Relaxed point defects in Ca3BaO8 (P2/c)

Each is one defect in a periodic cell, named by the atoms that it adds and removes. Nearby atoms may have rearranged, and its site needn't be the most stable one. Unless it was free, the lattice is the bulk crystal's, which may come from another functional.

One Ba vacancy (Ba7Ca24O64, charge -2), loosely relaxed in r2SCAN:
95
Lattice="0.2167 7.4382 -7.26 0.2167 -7.4382 -7.26 -12.1328 0 0.004" pbc="T T T"
O -8.385 -1.46 -13.079
O -1.924 1.41 -13.006
Ba -5.685 -1.739 -12.715
Ca 0.379 1.417 -12.709
O -9.45 1.41 -12.408
O -2.992 -1.461 -12.334
O -11.285 -0.434 -11.2
O -11.263 3.297 -11.206
Ca -8.873 -0.41 -10.959
Ca -8.819 3.26 -10.996
O -4.998 -3.741 -10.864
O -6.49 -0.051 -10.884
Ca -2.656 0.461 -10.886
Ca -2.594 -3.285 -10.826
O -4.996 -0.079 -10.825
O -4.982 3.756 -10.848
O -0.212 -3.295 -10.575
O -0.222 0.424 -10.576
O -8.504 -2.278 -9.459
O -8.478 5.165 -9.453
O -2.065 -5.142 -9.367
O -2.076 -1.416 -9.366
O -8.482 1.441 -9.445
O -2.055 2.293 -9.348
Ba -5.781 1.846 -9.23
Ca 0.262 -5.139 -9.062
Ba -5.81 -1.876 -9.067
Ca 0.26 -1.417 -9.083
Ca -11.853 2.299 -9.092
Ba -5.783 5.562 -9.078
Ba -5.808 -5.599 -8.917
O -9.538 -5.146 -8.808
O -9.536 -1.417 -8.791
O -9.527 2.294 -8.789
O -3.114 -2.277 -8.698
O -3.112 1.447 -8.7
O -3.086 5.159 -8.694
O -11.371 -7.014 -7.579
O -11.392 -3.286 -7.577
O -11.384 0.43 -7.579
O -11.381 4.144 -7.58
Ca -8.933 -6.978 -7.268
O -6.609 -3.686 -7.305
O -5.115 -3.676 -7.267
Ca -8.989 -3.305 -7.306
O -6.599 0.001 -7.282
Ca -8.995 0.431 -7.321
O -6.595 3.697 -7.29
Ca -8.996 4.153 -7.328
O -6.595 7.363 -7.328
O -5.101 7.387 -7.272
Ca -2.773 -4.178 -7.158
Ca -2.704 -0.432 -7.218
O -5.104 0.009 -7.244
Ca -2.698 3.287 -7.213
O -5.1 3.713 -7.237
Ca -2.722 7.027 -7.193
O -0.307 7.004 -6.954
O -0.328 -4.142 -6.947
O -0.315 -0.424 -6.945
O -0.309 3.289 -6.946
O -8.673 -5.141 -5.842
O -8.585 -1.434 -5.821
O -8.593 2.274 -5.821
O -2.171 -2.275 -5.731
O -2.169 1.422 -5.733
O -2.163 5.129 -5.734
Ba -5.905 1.861 -5.452
Ca 0.162 -2.308 -5.449
Ba -5.909 -1.972 -5.446
Ca 0.162 1.419 -5.449
Ca 0.161 5.145 -5.449
O -9.639 -2.277 -5.16
O -9.639 1.423 -5.16
O -9.646 5.129 -5.157
O -3.137 -5.142 -5.054
O -3.228 -1.434 -5.074
O -3.218 2.272 -5.074
O -11.492 -0.423 -3.948
O -11.5 3.289 -3.947
Ca -9.105 -0.432 -3.674
Ca -9.114 3.287 -3.681
O -6.71 3.712 -3.654
O -6.694 -3.67 -3.619
Ca -2.819 -3.305 -3.587
O -6.704 0.011 -3.649
O -5.209 0.003 -3.612
Ca -2.812 0.431 -3.574
O -0.418 -3.287 -3.318
O -0.426 0.43 -3.316
O -8.694 1.448 -2.193
O -2.275 -1.417 -2.105
Ca -12.07 -1.417 -1.812
O -9.735 -1.413 -1.527
O -3.324 1.442 -1.448

One Ba vacancy (Ba7Ca24O64, charge -1, atomic moments summing to 0.9 μB), loosely relaxed in r2SCAN:
95
Lattice="0.2167 7.4382 -7.26 0.2167 -7.4382 -7.26 -12.1328 0 0.004" pbc="T T T"
O -8.385 -1.451 -13.077
O -1.951 1.431 -12.993
Ba -5.691 -1.759 -12.697
Ca -11.751 1.423 -12.707
O -9.43 1.429 -12.419
O -2.99 -1.453 -12.339
O -11.275 -0.418 -11.205
O -11.259 3.294 -11.211
Ca -8.838 3.3 -10.957
Ca -8.86 -0.439 -10.943
O -6.486 -0.073 -10.859
Ca -2.668 0.421 -10.854
Ca -2.597 -3.289 -10.838
O -4.997 -0.089 -10.812
O -0.209 -3.294 -10.576
O -0.232 0.423 -10.594
O -8.492 1.444 -9.465
O -8.471 5.169 -9.454
O -2.066 -5.136 -9.36
O -8.492 -2.283 -9.447
O -2.078 -1.422 -9.362
O -2.075 2.291 -9.385
Ba -5.784 1.841 -9.22
Ca -11.859 -5.143 -9.062
Ba -5.805 -1.884 -9.059
Ca 0.263 -1.419 -9.085
Ca 0.269 2.296 -9.096
Ba -5.792 5.563 -9.08
Ba -5.802 -5.581 -8.937
O -9.518 -5.147 -8.775
O -9.533 -1.427 -8.787
O -9.525 2.3 -8.801
O -3.12 -2.275 -8.697
O -3.111 1.446 -8.707
O -3.096 5.159 -8.703
O -11.361 -7.012 -7.562
O -11.393 -3.296 -7.57
O -11.386 0.429 -7.586
O -11.384 4.144 -7.582
Ca -8.924 -7.011 -7.298
O -6.599 -3.703 -7.275
Ca -8.991 -3.282 -7.31
O -6.6 0.009 -7.285
Ca -8.996 0.433 -7.323
O -6.598 3.694 -7.293
Ca -8.996 4.151 -7.32
O -5.101 7.379 -7.282
Ca -2.751 -4.139 -7.202
O -5.126 -3.703 -7.222
Ca -2.707 -0.426 -7.211
O -5.105 0.02 -7.246
Ca -2.705 3.285 -7.216
O -5.102 3.709 -7.243
Ca -2.73 7 -7.212
O -0.317 -0.423 -6.951
O -0.316 3.29 -6.953
O -0.315 7.021 -6.95
O -0.333 -4.146 -6.944
O -8.668 -5.161 -5.817
O -8.584 -1.434 -5.821
O -8.592 2.276 -5.824
O -2.179 -2.288 -5.728
O -2.172 1.424 -5.734
O -2.168 5.133 -5.742
Ba -5.906 -1.935 -5.456
Ca 0.162 1.424 -5.45
Ba -5.906 1.871 -5.452
Ca 0.163 5.146 -5.452
Ca 0.162 -2.297 -5.45
O -9.63 -2.289 -5.166
O -9.636 1.424 -5.163
O -9.638 5.133 -5.152
O -3.157 -5.166 -5.082
O -3.227 -1.435 -5.075
O -3.219 2.274 -5.076
O -11.493 -0.422 -3.947
O -11.492 3.291 -3.943
Ca -9.108 -0.426 -3.681
Ca -9.104 3.286 -3.682
O -6.707 3.708 -3.65
O -6.684 -3.68 -3.643
O -5.207 -3.683 -3.596
Ca -2.824 -3.277 -3.579
O -6.705 0.022 -3.648
O -5.21 0.011 -3.609
Ca -2.81 0.435 -3.577
O -5.211 3.693 -3.603
O -0.419 -3.297 -3.328
O -0.424 0.429 -3.312
O -8.694 1.448 -2.188
O -2.276 -1.423 -2.106
Ca -12.067 -1.418 -1.812
O -9.732 -1.417 -1.53
O -3.312 1.446 -1.431
O -6.808 -0.067 -0.064

One Ca vacancy (Ba8Ca23O64, charge -2), loosely relaxed in r2SCAN:
95
Lattice="0.2167 7.4382 -7.26 0.2167 -7.4382 -7.26 -12.1328 0 0.004" pbc="T T T"
O -4.833 0.063 -14.443
O -1.941 1.43 -12.976
Ba -5.675 -1.853 -12.698
Ca -11.687 1.447 -12.685
O -9.378 1.275 -12.565
Ba -5.825 1.912 -12.648
O -3.006 -1.446 -12.323
O -11.284 -0.458 -11.203
O -11.441 3.305 -11.244
O -4.969 -3.735 -10.859
Ca -8.925 -0.365 -10.936
O -6.495 -0.044 -10.917
O -4.999 0.005 -10.872
O -4.866 3.73 -10.852
Ca -2.568 -3.283 -10.84
Ca -2.569 0.458 -10.843
O -0.218 -3.292 -10.58
O -0.204 0.407 -10.573
O -2.082 -5.13 -9.369
O -8.444 -2.285 -9.447
O -2.076 -1.422 -9.368
O -2.035 2.284 -9.354
O -8.507 1.263 -9.259
Ca 0.262 -5.142 -9.084
Ba -5.786 -1.852 -9.074
Ca 0.267 -1.428 -9.067
Ba -5.916 1.873 -9.119
Ca -11.759 2.331 -9.136
Ba -5.738 5.587 -9.064
O -9.539 -5.17 -8.865
O -9.555 -1.528 -8.786
O -3.117 -2.281 -8.706
O -3.132 1.459 -8.729
O -3.094 5.163 -8.653
O -9.512 2.165 -8.625
O -11.462 -6.984 -7.602
O -11.417 -3.317 -7.599
O -11.455 0.426 -7.584
O -11.411 4.159 -7.576
Ca -9.052 -7.094 -7.374
Ca -9.031 4.1 -7.386
O -6.576 -3.706 -7.296
O -6.511 -0.016 -7.263
O -5.016 0.038 -7.26
O -6.577 3.711 -7.258
Ca -2.686 -4.168 -7.195
O -5.081 -3.737 -7.239
Ca -9.043 -3.32 -7.25
Ca -2.673 -0.422 -7.223
Ca -9.105 0.314 -7.229
Ca -2.66 3.27 -7.228
O -5.079 3.696 -7.243
Ca -2.668 7.03 -7.176
O -0.345 -4.163 -6.96
O -0.361 -0.447 -6.943
O -0.315 3.284 -6.935
O -0.329 7.009 -6.921
O -8.63 -5.254 -5.989
O -8.381 -1.44 -5.814
O -8.554 2.236 -5.758
O -8.544 5.913 -5.842
O -2.182 -2.319 -5.75
O -2.181 1.429 -5.733
O -2.172 5.137 -5.717
O -9.799 -1.783 -5.581
Ca 0.16 1.408 -5.46
Ca -11.956 5.144 -5.453
Ca -11.967 -2.319 -5.434
Ba -5.819 -1.858 -5.429
Ba -5.896 1.851 -5.441
O -9.629 5.128 -5.168
O -3.252 -5.184 -5.088
O -3.171 -1.425 -5.063
O -9.643 1.408 -5.135
O -3.224 2.286 -5.075
O -11.546 -0.4 -3.954
O -11.515 3.289 -3.959
Ca -9.152 -0.517 -3.684
Ca -9.138 3.29 -3.685
O -6.58 -3.62 -3.628
Ca -2.78 -3.301 -3.566
O -6.646 0.004 -3.649
O -5.149 0.014 -3.6
Ca -2.787 0.447 -3.579
O -6.684 3.726 -3.643
O -0.502 -3.234 -3.292
O -0.463 0.447 -3.299
O -8.677 1.418 -2.215
O -2.328 -1.377 -2.08
O -8.532 -1.902 -1.873
Ca 0.007 -1.419 -1.823
Ba -6.022 1.848 -1.807
O -9.887 -1.422 -1.534
O -3.34 1.459 -1.44
O -6.761 0 0.001

One Ca vacancy (Ba8Ca23O64, charge -1, atomic moments summing to 0.9 μB), loosely relaxed in r2SCAN:
95
Lattice="0.2167 7.4382 -7.26 0.2167 -7.4382 -7.26 -12.1328 0 0.004" pbc="T T T"
O -4.843 0.067 -14.439
O -1.941 1.429 -12.967
Ca -11.713 1.454 -12.662
O -9.328 1.355 -12.465
O -3.011 -1.447 -12.322
O -11.264 -0.448 -11.205
O -11.397 3.312 -11.211
Ca -8.92 -0.467 -10.944
O -6.516 -0.029 -10.912
O -5.02 0.002 -10.869
O -4.868 3.732 -10.86
Ca -2.558 -3.291 -10.838
Ca -2.569 0.444 -10.838
O -0.201 -3.303 -10.575
O -0.194 0.403 -10.572
O -2.07 -5.132 -9.359
O -8.454 -2.312 -9.45
O -2.076 -1.424 -9.364
O -8.59 1.338 -9.377
O -2.052 2.281 -9.354
Ca -11.857 -5.154 -9.062
Ba -5.789 -1.872 -9.069
Ca 0.266 -1.435 -9.066
Ba -5.887 1.897 -9.116
Ca -11.817 2.325 -9.117
Ba -5.739 5.595 -9.054
O -9.499 -5.186 -8.816
O -9.527 -1.495 -8.794
O -3.122 -2.278 -8.706
O -3.148 1.46 -8.728
O -9.479 2.177 -8.668
O -3.096 5.163 -8.648
O -11.407 -3.323 -7.586
O -11.432 0.436 -7.594
O -11.395 4.143 -7.576
O -11.395 -6.983 -7.537
Ca -9.001 -7.129 -7.415
Ca -9.019 4.138 -7.356
O -6.592 -3.723 -7.294
Ca -9.04 -3.288 -7.282
O -6.549 -0.004 -7.31
O -5.052 0.053 -7.297
O -6.592 3.711 -7.268
O -6.553 -7.42 -7.249
Ca -2.682 -4.162 -7.197
O -5.095 -3.738 -7.242
Ca -2.677 -0.417 -7.223
Ca -9.112 0.259 -7.177
Ca -2.664 3.277 -7.217
O -5.095 3.698 -7.244
Ca -2.662 7.031 -7.174
O -0.348 -0.425 -6.957
O -0.333 -4.167 -6.942
O -0.31 3.28 -6.933
O -0.307 7.019 -6.916
O -8.687 -5.247 -5.957
O -2.183 -2.311 -5.751
O -8.374 -1.477 -5.798
O -8.592 2.223 -5.819
O -8.571 5.949 -5.835
O -9.826 -1.696 -5.66
O -2.182 1.432 -5.73
O -2.171 5.142 -5.71
Ba -5.818 -1.849 -5.457
Ba -5.908 1.854 -5.463
Ba -5.89 5.58 -5.46
Ba -5.997 -5.522 -5.407
Ca 0.151 -2.314 -5.432
Ca 0.156 1.404 -5.444
Ca -11.96 5.133 -5.445
O -9.62 5.107 -5.169
O -3.251 -5.187 -5.081
O -3.18 -1.42 -5.072
O -9.631 1.382 -5.136
O -3.234 2.281 -5.076
O -11.545 -0.409 -3.941
O -11.491 3.28 -3.943
Ca -9.157 -0.531 -3.684
O -6.651 0.003 -3.66
Ca -9.131 3.254 -3.69
O -6.704 3.728 -3.66
O -6.582 -3.623 -3.642
Ca -2.788 -3.293 -3.565
O -5.154 0.012 -3.616
Ca -2.782 0.447 -3.574
O -5.206 3.706 -3.621
O -0.499 -3.252 -3.288
O -0.452 0.44 -3.274
O -8.676 1.394 -2.22
O -2.324 -1.383 -2.073
O -8.534 -1.906 -1.87
Ca 0.001 -1.424 -1.812
Ba -6.005 1.849 -1.813
O -9.89 -1.428 -1.528
O -3.333 1.458 -1.434

One O vacancy (Ba8Ca24O63, charge -2, atomic moments summing to 1.8 μB), loosely relaxed in r2SCAN:
95
Lattice="0.2167 7.4382 -7.26 0.2167 -7.4382 -7.26 -12.1328 0 0.004" pbc="T T T"
O -1.937 1.428 -12.995
Ca 0.379 1.436 -12.713
Ba -5.7 -1.851 -12.573
Ba -5.671 1.777 -12.639
O -2.925 -1.459 -12.378
O -9.439 1.438 -12.442
O -11.31 -0.436 -11.217
O -11.274 3.331 -11.236
Ca -8.904 3.258 -10.953
O -6.835 -3.664 -10.906
Ca -8.943 -0.456 -10.947
O -6.807 0.04 -10.92
O -4.671 -0.03 -10.857
O -4.986 3.721 -10.87
O -4.699 -3.73 -10.831
Ca -2.556 -3.269 -10.82
Ca -2.528 0.427 -10.819
O -0.191 -3.293 -10.554
O -0.137 0.465 -10.502
O -8.493 5.122 -9.453
O -8.589 -2.227 -9.38
O -8.543 1.48 -9.401
O -2.074 2.348 -9.36
O -2.057 -5.173 -9.324
O -2.029 -1.431 -9.337
Ba -5.776 -1.86 -9.174
Ba -5.832 -5.479 -9.136
Ca 0.265 -5.145 -9.071
Ba -5.765 1.757 -9.136
Ca 0.229 2.378 -9.131
Ba -5.814 5.562 -9.063
Ca 0.26 -1.425 -9.031
O -9.533 -5.161 -8.776
O -9.601 -1.364 -8.673
O -3.058 1.459 -8.661
O -9.643 2.236 -8.706
O -3.137 5.174 -8.709
O -3.069 -2.242 -8.629
O -11.381 -7.008 -7.579
O -11.382 -3.318 -7.574
O -11.415 4.158 -7.593
Ca -9.006 -7.026 -7.309
Ca -9.006 -3.292 -7.304
O -6.608 0.012 -7.252
Ca -8.919 0.404 -7.297
O -6.604 3.691 -7.309
Ca -9.027 4.114 -7.311
Ca -2.706 -4.145 -7.209
O -6.603 -3.723 -7.245
O -5.107 -3.722 -7.223
Ca -2.464 -0.415 -7.196
O -5.112 0.053 -7.19
Ca -2.698 3.28 -7.189
O -5.108 3.73 -7.249
Ca -2.695 7.008 -7.202
O -0.111 -0.296 -7.045
O -0.271 3.213 -6.966
O -0.325 -4.15 -6.941
O -0.308 7.012 -6.947
O -8.627 5.964 -5.869
O -8.58 -5.17 -5.82
O -8.546 -1.473 -5.787
O -8.618 2.24 -5.831
O -2.127 5.104 -5.797
O -2.18 -2.323 -5.698
O -2.148 1.422 -5.728
Ca 0.161 -2.178 -5.552
Ba -5.863 -1.845 -5.464
Ca 0.133 1.354 -5.453
Ca 0.151 5.114 -5.45
Ba -5.916 1.98 -5.364
O -9.633 -2.301 -5.162
O -9.678 1.356 -5.247
O -9.675 5.126 -5.201
O -3.194 -5.147 -5.083
O -3.197 -1.416 -5.068
O -3.202 2.259 -5.069
O -11.533 3.256 -3.958
O -11.501 -0.427 -3.921
O -6.7 -3.707 -3.66
Ca -9.129 -0.452 -3.685
O -6.718 -0.002 -3.655
Ca -9.182 3.279 -3.695
Ca -2.796 -3.274 -3.588
O -5.223 -0.003 -3.592
Ca -2.819 0.455 -3.569
O -0.417 -3.254 -3.34
O -0.439 0.419 -3.295
O -8.745 1.396 -2.199
O -2.292 -1.419 -2.092
Ca 0.043 -1.413 -1.818
O -9.755 -1.454 -1.546
O -3.358 1.441 -1.431
O -6.828 -0.01 -0.033
O -5.332 0.009 -0.011

One O vacancy (Ba8Ca24O63, charge -4), loosely relaxed in r2SCAN:
95
Lattice="0.2167 7.4382 -7.26 0.2167 -7.4382 -7.26 -12.1328 0 0.004" pbc="T T T"
O -8.447 -1.408 -13.022
O -1.945 1.408 -12.971
Ca -11.733 1.42 -12.698
Ba -5.734 1.839 -12.692
O -9.408 1.445 -12.427
O -2.988 -1.409 -12.337
O -3.025 2.238 -12.33
O -11.28 3.319 -11.259
O -11.305 -0.414 -11.218
Ca -8.913 3.291 -10.993
O -4.956 0.034 -10.886
Ca -2.573 -3.318 -10.833
O -6.454 0.051 -10.837
Ca -2.588 0.421 -10.829
Ca -8.928 -0.579 -10.734
O -7.111 -3.364 -10.593
O -0.203 -3.271 -10.525
O -0.183 0.461 -10.529
O -8.153 -2.602 -9.785
O -8.459 1.5 -9.478
O -2.08 -1.409 -9.382
O -2.051 2.304 -9.403
O -2.059 -5.225 -9.281
Ca 0.247 2.371 -9.16
Ca 0.242 -5.139 -9.064
Ba -5.591 -1.895 -9.149
Ca -11.858 -1.369 -8.977
Ba -5.773 2.016 -8.906
Ba -5.832 5.425 -8.877
O -9.573 -5.161 -8.8
O -9.625 2.206 -8.848
O -3.047 1.416 -8.718
O -3.02 5.211 -8.741
O -2.983 -2.315 -8.605
O -9.71 -1.148 -8.6
O -11.39 -7.005 -7.568
O -11.417 -3.317 -7.585
O -11.475 4.183 -7.624
Ca -9.019 -3.072 -7.543
Ca -9.007 -6.992 -7.287
O -6.562 -3.685 -7.264
O -6.527 -0.036 -7.315
Ca -8.875 0.443 -7.339
O -7.105 3.576 -7.256
Ca -9.112 4.149 -7.324
O -5.143 -7.391 -7.243
Ca -2.696 -4.192 -7.187
O -5.066 -3.719 -7.199
Ca -2.511 -0.449 -7.185
O -5.035 0.049 -7.194
Ca -2.584 3.26 -7.159
O -4.578 3.884 -7.217
Ca -2.723 6.95 -7.208
O -0.262 -0.345 -6.983
O -0.201 3.153 -6.959
O -0.327 -4.174 -6.929
O -0.321 7.017 -6.933
O -8.6 -5.121 -5.852
O -8.508 -1.48 -5.796
O -8.678 2.182 -5.786
O -2.206 -2.387 -5.674
O -2.15 1.327 -5.72
O -2.116 5.204 -5.689
Ca 0.147 -2.188 -5.565
Ca 0.105 1.296 -5.456
Ba -5.819 2.095 -5.515
Ba -5.869 -1.801 -5.428
Ca 0.141 5.125 -5.422
Ba -5.938 5.377 -5.444
O -9.642 -2.27 -5.215
O -9.749 1.258 -5.209
O -9.727 5.154 -5.173
O -3.217 -1.463 -5.064
O -3.128 2.222 -5.018
O -11.62 3.232 -3.97
O -11.513 -0.464 -3.924
Ca -9.316 3.162 -3.791
O -6.699 -3.684 -3.663
Ca -9.109 -0.449 -3.706
O -6.709 0.061 -3.692
O -5.203 -3.718 -3.631
Ca -2.795 -3.273 -3.556
Ca -2.832 0.435 -3.563
O -4.897 3.64 -3.618
O -5.224 -0.047 -3.525
O -0.412 -3.262 -3.349
O -0.41 0.429 -3.288
O -8.766 -2.273 -2.254
O -2.207 -1.354 -2.188
O -8.746 1.424 -2.205
Ba -6.042 1.976 -1.94
Ca -12.075 -1.396 -1.82
O -9.75 -1.38 -1.552
O -3.376 1.408 -1.394
O -6.855 0.005 -0.012

One O vacancy (Ba8Ca24O63, charge -1, atomic moments summing to 0.9 μB), loosely relaxed in r2SCAN:
95
Lattice="0.2167 7.4382 -7.26 0.2167 -7.4382 -7.26 -12.1328 0 0.004" pbc="T T T"
O -1.949 1.419 -12.992
Ca 0.368 1.44 -12.707
Ba -5.714 -1.767 -12.636
Ba -5.671 1.782 -12.637
O -2.966 -1.49 -12.364
O -9.44 1.443 -12.445
O -11.312 -0.436 -11.213
O -11.274 3.332 -11.234
Ca -8.918 3.26 -10.952
O -6.517 -3.702 -10.896
O -5.019 -3.715 -10.857
Ca -8.947 -0.431 -10.949
O -6.809 0.043 -10.917
O -4.681 -0.034 -10.857
O -4.987 3.725 -10.868
Ca -2.575 -3.274 -10.829
Ca -2.536 0.427 -10.815
O -0.21 -3.308 -10.564
O -0.141 0.461 -10.498
O -8.494 5.122 -9.451
O -8.528 -2.269 -9.411
O -8.547 1.483 -9.388
O -2.086 2.345 -9.354
O -2.084 -5.145 -9.349
O -2.03 -1.462 -9.342
Ba -5.813 -5.577 -9.065
Ca 0.256 -5.144 -9.074
Ba -5.793 -1.768 -9.121
Ba -5.77 1.772 -9.138
Ca 0.218 2.376 -9.129
Ba -5.815 5.552 -9.054
Ca 0.27 -1.429 -9.042
O -9.526 -5.159 -8.794
O -3.113 -2.257 -8.679
O -9.552 -1.407 -8.729
O -9.646 2.238 -8.69
O -3.138 5.175 -8.704
O -3.064 1.452 -8.648
O -11.385 -7.004 -7.581
O -11.374 -3.316 -7.58
O -11.414 4.16 -7.585
Ca -9.022 -7.021 -7.307
O -6.602 -3.727 -7.272
O -5.106 -3.717 -7.251
Ca -9.004 -3.301 -7.301
O -6.628 0.007 -7.258
Ca -8.958 0.405 -7.298
O -6.609 3.698 -7.283
Ca -9.032 4.115 -7.313
Ca -2.695 -4.143 -7.203
Ca -2.435 -0.411 -7.2
O -5.128 0.032 -7.213
Ca -2.696 3.289 -7.196
O -5.114 3.737 -7.224
Ca -2.676 7.001 -7.192
O -0.088 -0.276 -7.055
O -0.276 3.224 -6.957
O -0.322 -4.142 -6.948
O -0.304 7.012 -6.942
O -8.631 5.964 -5.863
O -8.578 -5.17 -5.822
O -8.553 -1.461 -5.802
O -8.581 2.246 -5.798
O -2.138 5.096 -5.768
O -2.174 -2.316 -5.719
O -2.178 1.461 -5.686
Ca -11.965 -2.177 -5.545
Ba -5.869 -1.856 -5.467
Ca 0.127 1.37 -5.444
Ba -5.902 1.877 -5.443
Ca 0.158 5.119 -5.442
O -9.626 -2.298 -5.166
O -9.669 1.387 -5.225
O -9.643 5.1 -5.171
O -3.197 -5.144 -5.083
O -3.194 -1.417 -5.083
O -3.254 2.282 -5.044
O -11.497 -0.418 -3.924
O -11.504 3.273 -3.942
O -6.701 -3.705 -3.66
Ca -9.128 -0.45 -3.684
O -6.715 -0.006 -3.651
Ca -9.152 3.284 -3.679
Ca -2.776 -3.276 -3.592
O -5.22 -0.014 -3.593
Ca -2.809 0.434 -3.564
O -0.414 -3.252 -3.338
O -0.438 0.423 -3.298
O -8.702 1.43 -2.208
O -2.291 -1.423 -2.089
Ca 0.046 -1.414 -1.818
O -9.747 -1.442 -1.546
O -3.352 1.443 -1.434
O -6.828 -0.009 -0.038
O -5.331 -0.002 0

One O vacancy (Ba8Ca24O63, charge -3, atomic moments summing to 0.9 μB), loosely relaxed in r2SCAN:
95
Lattice="0.2167 7.4382 -7.26 0.2167 -7.4382 -7.26 -12.1328 0 0.004" pbc="T T T"
O -8.43 -1.445 -13.033
O -1.938 1.414 -12.966
Ca -11.724 1.425 -12.697
Ba -5.743 1.844 -12.702
O -2.985 -1.416 -12.354
O -9.398 1.422 -12.415
O -3.023 2.239 -12.328
O -11.313 -0.42 -11.222
O -11.277 3.327 -11.244
Ca -8.912 3.287 -11.001
O -6.454 0.034 -10.854
O -4.955 0.044 -10.879
O -4.985 3.72 -10.884
Ca -2.573 -3.319 -10.824
Ca -2.573 0.426 -10.832
Ca -8.94 -0.582 -10.736
O -7.104 -3.363 -10.595
O -0.205 -3.278 -10.539
O -0.18 0.462 -10.527
O -8.144 -2.601 -9.789
O -2.086 -1.397 -9.383
O -8.456 1.513 -9.45
O -2.052 2.316 -9.389
O -2.057 -5.223 -9.29
Ba -5.832 -5.448 -9.182
Ca 0.255 2.364 -9.151
Ca 0.242 -5.142 -9.06
Ba -5.591 -1.902 -9.133
Ca -11.861 -1.372 -8.977
Ba -5.776 1.94 -8.98
Ba -5.828 5.516 -8.964
O -9.571 -5.172 -8.808
O -9.598 2.239 -8.799
O -3.064 1.435 -8.717
O -3.077 5.194 -8.722
O -2.976 -2.31 -8.602
O -9.719 -1.161 -8.614
O -11.387 -7.013 -7.568
O -11.418 -3.317 -7.588
O -11.438 4.164 -7.607
Ca -9.024 -3.081 -7.542
Ca -9.008 -7.001 -7.286
O -6.559 -3.68 -7.262
O -6.532 -0.025 -7.306
Ca -8.895 0.403 -7.34
O -6.914 3.693 -7.259
Ca -9.066 4.141 -7.317
O -5.141 -7.401 -7.239
Ca -2.685 -4.187 -7.186
O -5.063 -3.725 -7.195
Ca -2.503 -0.444 -7.179
O -5.04 0.064 -7.189
Ca -2.638 3.265 -7.174
O -4.78 3.766 -7.223
Ca -2.709 6.99 -7.204
O -0.255 -0.33 -6.986
O -0.245 3.187 -6.969
O -0.324 -4.173 -6.928
O -0.322 7.013 -6.936
O -8.607 -5.131 -5.851
O -8.509 -1.476 -5.792
O -8.627 2.204 -5.793
O -2.205 -2.377 -5.67
O -2.144 1.363 -5.743
O -2.149 5.166 -5.729
Ca 0.152 -2.181 -5.57
Ca 0.107 1.305 -5.464
Ba -5.873 -1.808 -5.437
Ba -5.832 2.014 -5.436
Ca 0.133 5.129 -5.429
Ba -5.936 5.445 -5.379
O -9.717 1.307 -5.263
O -9.64 -2.269 -5.208
O -9.725 5.131 -5.191
O -3.208 -1.45 -5.048
O -3.146 2.231 -5.039
O -11.621 3.225 -3.982
O -11.5 -0.444 -3.921
Ca -9.318 3.169 -3.778
O -6.699 -3.685 -3.658
Ca -9.117 -0.456 -3.711
O -6.708 0.027 -3.654
Ca -2.796 -3.28 -3.565
O -5.215 -0.011 -3.563
Ca -2.822 0.437 -3.562
O -4.898 3.638 -3.637
O -0.415 -3.261 -3.337
O -0.426 0.415 -3.288
O -8.743 -2.282 -2.238
O -8.752 1.408 -2.219
O -2.248 -1.389 -2.125
Ca 0.054 -1.404 -1.818
O -9.751 -1.415 -1.539
O -3.378 1.417 -1.403
O -6.853 0.002 -0.013
